Relaxed structures: Hf(0001) on HfO2(110) (polar orthorhombic hafnia structure)

The metal film is strained to fit the substrate, and the learned potential PET-MAD placed it. DFT then relaxed the substrate's upper half and the film's two nearest planes, with the rest of the film rigid.

The interface (108 Hf and 96 O atoms), relaxed in r2SCAN+rVV10:
204
Lattice="0 -10.0897 0 14.4965 -5.0449 0 0 0 30.0827" pbc="T T F"
O 12.042 -13.933 5.5
O 7.649 -11.74 5.515
O 4.794 -8.888 5.5
O 12.042 -8.888 5.5
O 0.401 -6.695 5.515
O 7.649 -6.695 5.515
O 4.794 -3.844 5.5
O 0.401 -1.65 5.515
O 4.888 -11.321 5.671
O 12.136 -11.321 5.671
O 4.888 -6.276 5.671
O 12.136 -6.276 5.671
Hf 3.209 -10.083 5.947
Hf 10.458 -10.083 5.947
Hf 3.209 -5.038 5.947
Hf 10.458 -5.038 5.947
Hf 6.543 -10.163 5.973
Hf 13.791 -10.163 5.973
O 1.305 -9.263 6.04
O 8.553 -9.263 6.04
Hf 6.543 -5.118 5.973
Hf 13.791 -5.118 5.973
O 1.305 -4.218 6.04
O 8.553 -4.218 6.04
O 10.055 -11.901 6.796
O 2.807 -6.856 6.796
O 10.055 -6.856 6.796
O 2.807 -1.812 6.796
Hf 8.21 -12.592 7.247
Hf 12.012 -12.626 7.228
Hf 4.764 -7.581 7.228
Hf 12.012 -7.581 7.228
Hf 0.962 -7.548 7.247
Hf 8.21 -7.548 7.247
Hf 0.962 -2.503 7.247
Hf 4.764 -2.536 7.228
O 13.701 -13.868 7.596
O 6.452 -8.823 7.596
O 13.701 -8.823 7.596
O 6.452 -3.778 7.596
O 6.492 -11.325 7.702
O 13.74 -11.325 7.702
O 3.617 -9.372 7.706
O 10.865 -9.372 7.706
O 6.492 -6.28 7.702
O 13.74 -6.28 7.702
O 3.617 -4.327 7.706
O 10.865 -4.327 7.706
O 11.414 -11.918 9.101
O 1.351 -8.835 9.059
O 8.599 -8.835 9.059
O 4.165 -6.873 9.101
O 11.414 -6.873 9.101
O 1.351 -3.79 9.059
O 8.599 -3.79 9.059
O 4.165 -1.828 9.101
O 8.686 -11.348 9.154
O 1.438 -6.303 9.154
O 8.686 -6.303 9.154
O 1.438 -1.258 9.154
Hf 6.886 -10.074 9.394
Hf 14.134 -10.074 9.394
Hf 6.886 -5.029 9.394
Hf 14.134 -5.029 9.394
Hf 3.096 -10.111 9.566
Hf 10.344 -10.111 9.566
Hf 3.096 -5.066 9.566
Hf 10.344 -5.066 9.566
O 5.065 -9.397 9.977
O 12.313 -9.397 9.977
O 5.065 -4.352 9.977
O 12.313 -4.352 9.977
O 6.587 -11.916 10.408
O 6.542 -6.895 10.369
O 13.826 -6.876 10.411
O 13.825 -11.878 10.462
Hf 8.495 -12.625 10.847
Hf 8.48 -7.584 10.832
Hf 1.273 -7.557 10.886
Hf 1.258 -2.497 10.916
Hf 12.046 -12.631 10.999
Hf 12.021 -7.576 11.008
Hf 4.782 -2.547 10.973
Hf 4.749 -7.588 11.054
O 2.908 -8.845 11.223
O 10.159 -8.839 11.2
O 7.413 -4.288 11.248
O 2.904 -3.784 11.22
O 10.186 -3.772 11.203
O 0.215 -9.353 11.308
O 7.42 -9.405 11.32
O 3.034 -6.322 11.311
O 10.279 -6.333 11.254
O 0.168 -4.279 11.322
O 3.075 -1.278 11.327
O 10.362 -11.358 11.352
O 7.896 -6.862 12.618
O 5.073 -3.803 12.642
O 12.36 -13.907 12.683
O 5.275 -11.357 12.728
O 5.233 -6.34 12.744
O 12.543 -6.277 12.711
O 8.134 -11.919 12.767
O 12.25 -8.826 12.763
O 0.754 -6.774 12.786
O 0.858 -1.708 12.791
O 12.496 -11.327 12.929
Hf 10.668 -10.079 12.939
O 4.917 -8.866 12.923
Hf 10.689 -5.102 12.867
Hf 3.375 -10.176 12.953
Hf 14.235 -10.061 13.118
Hf 3.382 -5.082 13.053
Hf 6.837 -5.071 13.072
Hf 6.988 -10.187 13.188
Hf 14.177 -5 13.19
O 8.813 -4.587 13.394
O 8.955 -9.367 13.613
O 1.681 -9.4 13.747
O 1.657 -4.262 13.707
O 10.389 -6.898 13.839
O 3.157 -6.885 14.057
Hf 8.557 -7.518 14.445
Hf 5.181 -2.583 14.389
Hf 8.802 -12.972 14.511
Hf 12.097 -12.687 14.457
O 10.338 -11.497 14.509
Hf 12.257 -7.473 14.522
O 3.308 -1.492 14.512
O 6.851 -8.735 14.627
Hf 5.149 -7.476 14.626
O 6.876 -3.655 14.61
O 13.936 -13.566 14.708
O 13.897 -8.783 14.675
Hf 1.36 -7.595 14.704
O 10.696 -4.027 14.752
O 6.857 -6.25 14.923
O 4.216 -4.412 14.861
Hf 1.192 -2.479 14.877
O 13.927 -6.177 14.954
O 6.845 -11.307 15.088
O 11.276 -9.092 15.534
O 0.165 -6.108 15.629
O 4.752 -9.283 15.845
Hf 3.833 -11.049 16.695
Hf 10.581 -10.861 16.657
Hf 6.792 -9.543 16.68
Hf 13.388 -9.363 16.686
Hf 10.42 -4.636 16.833
Hf 4.279 -4.353 16.91
Hf 6.956 -2.623 16.938
Hf 13.29 -6.194 17.047
Hf 7.528 -6.033 16.992
Hf 13.351 -12.536 17.119
Hf 10.349 -7.694 17.125
Hf 1.595 -5.869 17.213
Hf 1.387 -9.508 17.343
Hf 4.052 -7.864 17.37
Hf 1.474 -2.704 17.673
Hf 9.332 -12.758 19.115
Hf 9.05 -9.539 19.171
Hf 6.213 -10.978 19.311
Hf 6.443 -7.74 19.346
Hf 12.154 -4.36 19.34
Hf 11.989 -10.911 19.358
Hf 12.269 -7.779 19.44
Hf 9.312 -5.973 19.44
Hf 6.336 -4.423 19.38
Hf 3.397 -9.637 19.512
Hf 0.676 -7.674 19.491
Hf 3.428 -5.886 19.544
Hf 0.349 -4.552 19.537
Hf 3.657 -2.724 19.512
Hf 0.42 -0.884 19.634
Hf 13.093 -12.768 21.914
Hf 4.395 -11.086 21.914
Hf 10.194 -11.086 21.914
Hf 1.496 -9.404 21.914
Hf 7.294 -9.404 21.914
Hf 13.093 -9.404 21.914
Hf 4.395 -7.723 21.914
Hf 10.194 -7.723 21.914
Hf 1.496 -6.041 21.914
Hf 7.294 -6.041 21.914
Hf 13.093 -6.041 21.914
Hf 4.395 -4.36 21.914
Hf 10.194 -4.36 21.914
Hf 1.496 -2.678 21.914
Hf 7.294 -2.678 21.914
Hf 9.227 -12.768 24.427
Hf 6.328 -11.086 24.427
Hf 12.126 -11.086 24.427
Hf 3.429 -9.404 24.427
Hf 9.227 -9.404 24.427
Hf 0.529 -7.723 24.427
Hf 6.328 -7.723 24.427
Hf 12.126 -7.723 24.427
Hf 3.429 -6.041 24.427
Hf 9.227 -6.041 24.427
Hf 0.529 -4.36 24.427
Hf 6.328 -4.36 24.427
Hf 12.126 -4.36 24.427
Hf 3.429 -2.678 24.427
Hf 0.529 -0.996 24.427

The substrate's slab alone (48 Hf and 96 O atoms), relaxed in r2SCAN+rVV10:
144
Lattice="0 -10.0897 0 14.4965 -5.0449 0 0 0 30.0827" pbc="T T F"
O 12.042 -13.933 5.5
O 7.649 -11.74 5.515
O 4.794 -8.888 5.5
O 12.042 -8.888 5.5
O 0.401 -6.695 5.515
O 7.649 -6.695 5.515
O 4.794 -3.844 5.5
O 0.401 -1.65 5.515
O 4.888 -11.321 5.671
O 12.136 -11.321 5.671
O 4.888 -6.276 5.671
O 12.136 -6.276 5.671
Hf 3.209 -10.083 5.947
Hf 10.458 -10.083 5.947
Hf 3.209 -5.038 5.947
Hf 10.458 -5.038 5.947
Hf 6.543 -10.163 5.973
Hf 13.791 -10.163 5.973
O 1.305 -9.263 6.04
O 8.553 -9.263 6.04
Hf 6.543 -5.118 5.973
Hf 13.791 -5.118 5.973
O 1.305 -4.218 6.04
O 8.553 -4.218 6.04
O 10.055 -11.901 6.797
O 2.807 -6.856 6.797
O 10.055 -6.856 6.797
O 2.807 -1.812 6.797
Hf 8.21 -12.592 7.247
Hf 12.012 -12.626 7.228
Hf 4.764 -7.581 7.228
Hf 12.012 -7.581 7.228
Hf 0.962 -7.548 7.247
Hf 8.21 -7.548 7.247
Hf 0.962 -2.503 7.247
Hf 4.764 -2.536 7.228
O 13.701 -13.868 7.596
O 6.452 -8.823 7.596
O 13.701 -8.823 7.596
O 6.452 -3.778 7.596
O 6.492 -11.325 7.702
O 13.74 -11.325 7.702
O 3.617 -9.372 7.706
O 10.865 -9.372 7.706
O 6.492 -6.28 7.702
O 13.74 -6.28 7.702
O 3.617 -4.327 7.706
O 10.865 -4.327 7.706
O 11.414 -11.918 9.101
O 1.351 -8.835 9.059
O 8.599 -8.835 9.059
O 4.165 -6.873 9.101
O 11.414 -6.873 9.101
O 1.351 -3.79 9.059
O 8.599 -3.79 9.059
O 4.165 -1.828 9.101
O 8.686 -11.348 9.154
O 1.438 -6.303 9.154
O 8.686 -6.303 9.154
O 1.438 -1.258 9.154
Hf 6.886 -10.074 9.394
Hf 14.134 -10.074 9.394
Hf 6.886 -5.029 9.394
Hf 14.134 -5.029 9.394
Hf 3.096 -10.111 9.566
Hf 10.344 -10.111 9.566
Hf 3.096 -5.066 9.566
Hf 10.344 -5.066 9.566
O 5.065 -9.397 9.977
O 12.313 -9.397 9.977
O 5.065 -4.352 9.977
O 12.313 -4.352 9.977
O 6.571 -11.919 10.413
O 13.819 -11.919 10.413
O 6.571 -6.874 10.413
O 13.819 -6.874 10.413
Hf 8.532 -12.634 10.815
Hf 1.284 -7.589 10.815
Hf 8.532 -7.589 10.815
Hf 1.284 -2.544 10.815
Hf 11.99 -12.595 10.987
Hf 4.742 -7.55 10.987
Hf 11.99 -7.55 10.987
Hf 4.742 -2.505 10.987
O 2.941 -8.825 11.227
O 10.189 -8.825 11.227
O 2.941 -3.78 11.227
O 10.189 -3.78 11.227
O 10.276 -11.357 11.321
O 0.213 -9.395 11.28
O 7.462 -9.395 11.28
O 3.028 -6.312 11.321
O 10.276 -6.312 11.321
O 0.213 -4.35 11.28
O 7.462 -4.35 11.28
O 3.028 -1.267 11.321
O 12.384 -13.845 12.678
O 8.013 -11.892 12.676
O 5.136 -8.8 12.678
O 12.384 -8.8 12.678
O 0.764 -6.848 12.676
O 8.013 -6.848 12.676
O 5.136 -3.756 12.678
O 0.764 -1.803 12.676
O 5.175 -11.343 12.784
O 12.423 -11.343 12.784
O 5.175 -6.298 12.784
O 12.423 -6.298 12.784
Hf 3.417 -10.068 13.134
Hf 10.666 -10.068 13.134
Hf 3.417 -5.023 13.134
Hf 10.666 -5.023 13.134
Hf 6.865 -10.102 13.153
Hf 14.113 -10.102 13.153
Hf 6.865 -5.057 13.153
Hf 14.113 -5.057 13.153
O 1.572 -9.377 13.584
O 8.821 -9.377 13.584
O 1.572 -4.332 13.584
O 8.821 -4.332 13.584
O 10.324 -11.783 14.342
O 3.075 -6.738 14.342
O 10.324 -6.738 14.342
O 3.075 -1.693 14.342
Hf 12.333 -12.684 14.407
Hf 8.419 -12.604 14.434
Hf 1.171 -7.559 14.434
Hf 5.085 -7.639 14.407
Hf 8.419 -7.559 14.434
Hf 12.333 -7.639 14.407
Hf 5.085 -2.594 14.407
Hf 1.171 -2.514 14.434
O 13.988 -13.841 14.709
O 6.74 -8.797 14.709
O 13.988 -8.797 14.709
O 6.74 -3.752 14.709
O 6.833 -11.409 14.882
O 14.081 -11.409 14.882
O 3.978 -9.215 14.865
O 11.226 -9.215 14.865
O 6.833 -6.364 14.882
O 14.081 -6.364 14.882
O 3.978 -4.17 14.865
O 11.226 -4.17 14.865

The strained film alone (60 Hf atoms), relaxed in r2SCAN+rVV10:
60
Lattice="0 -10.0897 0 14.4965 -5.0449 0 0 0 30.0827" pbc="T T F"
Hf 7.575 -12.277 17.248
Hf 13.374 -12.277 17.248
Hf 4.676 -10.595 17.248
Hf 10.474 -10.595 17.248
Hf 1.777 -8.914 17.248
Hf 7.575 -8.914 17.248
Hf 13.374 -8.914 17.248
Hf 4.676 -7.232 17.248
Hf 10.475 -7.232 17.248
Hf 1.777 -5.551 17.248
Hf 7.575 -5.551 17.248
Hf 13.374 -5.551 17.248
Hf 4.676 -3.869 17.248
Hf 10.475 -3.869 17.248
Hf 1.777 -2.187 17.248
Hf 12.412 -13.957 19.538
Hf 9.513 -12.275 19.538
Hf 6.613 -10.594 19.538
Hf 12.412 -10.594 19.538
Hf 3.714 -8.912 19.538
Hf 9.513 -8.912 19.538
Hf 0.815 -7.23 19.538
Hf 6.613 -7.23 19.538
Hf 12.412 -7.23 19.538
Hf 3.714 -5.549 19.538
Hf 9.513 -5.549 19.538
Hf 0.815 -3.867 19.538
Hf 6.613 -3.867 19.538
Hf 3.714 -2.186 19.538
Hf 0.815 -0.504 19.538
Hf 7.571 -12.272 22.06
Hf 13.369 -12.271 22.06
Hf 4.672 -10.59 22.06
Hf 10.47 -10.59 22.06
Hf 1.772 -8.908 22.06
Hf 7.571 -8.908 22.06
Hf 13.369 -8.908 22.06
Hf 4.672 -7.227 22.06
Hf 10.47 -7.227 22.06
Hf 1.772 -5.545 22.06
Hf 7.571 -5.545 22.06
Hf 13.369 -5.545 22.06
Hf 4.672 -3.863 22.06
Hf 10.47 -3.863 22.06
Hf 1.772 -2.182 22.06
Hf 12.403 -13.953 24.574
Hf 9.504 -12.271 24.574
Hf 6.605 -10.59 24.574
Hf 12.403 -10.59 24.574
Hf 3.705 -8.908 24.574
Hf 9.504 -8.908 24.574
Hf 0.806 -7.227 24.574
Hf 6.605 -7.227 24.574
Hf 12.403 -7.227 24.574
Hf 3.705 -5.545 24.574
Hf 9.504 -5.545 24.574
Hf 0.806 -3.863 24.574
Hf 6.605 -3.863 24.574
Hf 3.705 -2.182 24.574
Hf 0.806 -0.5 24.574
